Relaxed surfaces of MgO (Fm-3m)

Miller indices refer to the conventional cell with roughly a = 4.2 Å. A slab's termination, or an adsorbate's site, needn't be the most stable one. Unless it was free, the lattice is the bulk crystal's, which may come from another functional.

A (100) slab (4 Mg and 4 O atoms), relaxed in RPBE:
8
Lattice="3.0398 0 0 0 3.0398 0 0 0 20.7684" pbc="T T F"
O 1.52 1.52 7.134
Mg 0 0 7.188
O 0 0 9.314
Mg 1.52 1.52 9.303
Mg 0 0 11.465
O 1.52 1.52 11.455
O 0 0 13.635
Mg 1.52 1.52 13.581

A (100) slab with H added as an adsorbate (1 H, 16 Mg and 16 O atoms, net moment 0.2 μB), relaxed in RPBE with the first 16 atoms held:
33
Lattice="6.0796 0 0 0 6.0796 0 0 0 20.7684" pbc="T T F"
Mg 0 0 5.938
Mg 3.04 0 5.938
O 1.52 1.52 5.884
O 4.56 1.52 5.884
Mg 0 3.04 5.938
Mg 3.04 3.04 5.938
O 1.52 4.56 5.884
O 4.56 4.56 5.884
O 0 0 8.064
O 3.04 0 8.064
Mg 1.52 1.52 8.053
Mg 4.56 1.52 8.053
O 0 3.04 8.064
O 3.04 3.04 8.064
Mg 1.52 4.56 8.053
Mg 4.56 4.56 8.053
Mg 0 0 10.11
Mg 3.04 0 10.244
O 1.501 1.501 10.238
O 4.579 1.501 10.238
Mg 0 3.04 10.244
Mg 3.04 3.04 10.207
O 1.501 4.579 10.238
O 4.579 4.579 10.238
O 3.04 0 12.374
Mg 1.574 1.574 12.402
Mg 4.506 1.574 12.402
O 0 3.04 12.374
O 3.04 3.04 12.357
Mg 1.574 4.506 12.402
Mg 4.506 4.506 12.402
O 0.001 0.001 12.719
H 6.079 0 13.719

A (100) slab with H added as an adsorbate (1 H, 16 Mg and 16 O atoms, net moment 1 μB), relaxed in RPBE with the first 16 atoms held:
33
Lattice="6.0796 0 0 0 6.0796 0 0 0 20.7684" pbc="T T F"
Mg 0 0 5.938
Mg 3.04 0 5.938
O 1.52 1.52 5.884
O 4.56 1.52 5.884
Mg 0 3.04 5.938
Mg 3.04 3.04 5.938
O 1.52 4.56 5.884
O 4.56 4.56 5.884
O 0 0 8.064
O 3.04 0 8.064
Mg 1.52 1.52 8.053
Mg 4.56 1.52 8.053
O 0 3.04 8.064
O 3.04 3.04 8.064
Mg 1.52 4.56 8.053
Mg 4.56 4.56 8.053
Mg 0.004 0.004 10.188
Mg 3.038 0.002 10.223
O 1.518 1.518 10.213
O 4.563 1.517 10.207
Mg 0.002 3.038 10.223
Mg 3.036 3.036 10.215
O 1.517 4.563 10.207
O 4.562 4.562 10.204
Mg 4.55 1.529 12.344
Mg 4.54 4.539 12.334
Mg 1.529 4.55 12.345
Mg 1.532 1.532 12.388
O 3.04 3.04 12.382
O 6.073 3.046 12.371
O 3.047 6.073 12.37
O 6.058 6.06 12.378
H 0.537 0.494 14.035
